Relaxed structures from a DFT study of S on O's site in free-standing monolayer SnO

They can include metastable forms and reference structures, such as a clean host or a free molecule. Learned potentials proposed many of the starting structures, and made any amorphous part.

A slab (O49SSn50, charge -2), relaxed in rev-vdW-DF2:
100
Lattice="19.0771 0 0 0 19.0771 0 0 0 18" pbc="T T F"
Sn 16.33 1.783 7.136
S 18.818 1.103 7.564
Sn 2.255 2.009 7.799
Sn 17.339 4.605 7.804
Sn 2.038 17.143 7.873
Sn 13.569 5.448 7.951
Sn 9.516 5.85 8.022
Sn 9.677 9.342 8.011
Sn 13.648 9.342 7.978
Sn 1.814 9.748 8.048
Sn 9.666 13.14 8.029
Sn 5.878 13.212 7.992
Sn 1.875 13.429 7.982
Sn 13.306 13.366 8.013
Sn 17.011 13.529 7.998
Sn 5.902 17.06 7.998
Sn 13.065 17.269 8.035
Sn 17.014 17.323 8.037
Sn 5.814 2.049 8.105
Sn 13.176 1.964 8.083
Sn 9.374 2.072 8.108
Sn 5.523 5.872 8.064
Sn 5.578 9.54 8.062
Sn 17.199 9.497 8.075
Sn 9.506 17.19 8.078
Sn 1.621 5.695 8.287
O 2.363 0.05 8.771
O 15.552 5.265 8.973
O 11.508 5.708 9.043
O 7.61 9.421 9.027
O 13.476 11.376 9.044
O 3.942 13.345 9.021
O 15.275 1.799 9.119
O 7.536 5.986 9.103
O 13.7 7.318 9.063
O 1.76 7.83 9.113
O 11.761 9.291 9.075
O 17.005 11.589 9.111
O 18.934 13.519 9.067
O 5.976 15.087 9.138
O 9.588 15.125 9.063
O 13.105 15.301 9.142
O 3.996 16.976 9.073
O 0.229 17.224 9.085
O 14.921 17.257 9.104
O 5.84 19.013 9.083
O 9.4 0.112 9.179
O 13.053 0.123 9.215
O 9.385 4.041 9.228
O 5.715 4.054 9.228
O 17.41 7.668 9.233
O 19.044 9.844 9.2
O 9.718 11.124 9.222
O 7.834 13.095 9.219
O 15.123 13.525 9.229
O 1.97 15.186 9.235
O 17.045 15.435 9.239
O 11.219 2.086 9.269
O 3.599 5.724 9.29
O 5.478 7.716 9.316
O 3.667 9.706 9.277
O 5.772 11.383 9.279
O 1.854 11.705 9.308
O 11.465 13.171 9.3
O 7.726 17.092 9.349
O 4.114 1.985 9.389
O 7.558 2.063 9.442
O 1.799 3.437 9.395
O 13.339 3.754 9.369
O 9.645 7.642 9.392
O 15.338 9.42 9.377
O 11.24 17.23 9.41
O 17.58 3.62 9.68
O 17.06 18.542 9.759
Sn 19.051 0.148 9.962
O 0.569 5.739 10.133
Sn 3.916 19.025 10.236
Sn 15.573 7.283 10.26
Sn 11.726 7.484 10.303
Sn 11.642 11.209 10.322
Sn 18.941 11.683 10.341
Sn 3.919 15.177 10.283
Sn 15.106 15.409 10.345
Sn 19.063 15.411 10.3
Sn 7.587 0.008 10.429
Sn 11.257 0.126 10.447
Sn 15.492 3.586 10.413
Sn 11.403 3.953 10.402
Sn 7.548 4.083 10.426
Sn 3.58 7.714 10.415
Sn 7.587 7.702 10.381
Sn 7.731 11.238 10.353
Sn 15.247 11.45 10.354
Sn 3.792 11.581 10.394
Sn 7.766 15.095 10.363
Sn 11.361 15.194 10.4
Sn 15.116 19.064 10.421
Sn 3.778 3.838 10.478
Sn 0.03 7.8 10.546
Sn 0.216 3.81 10.864
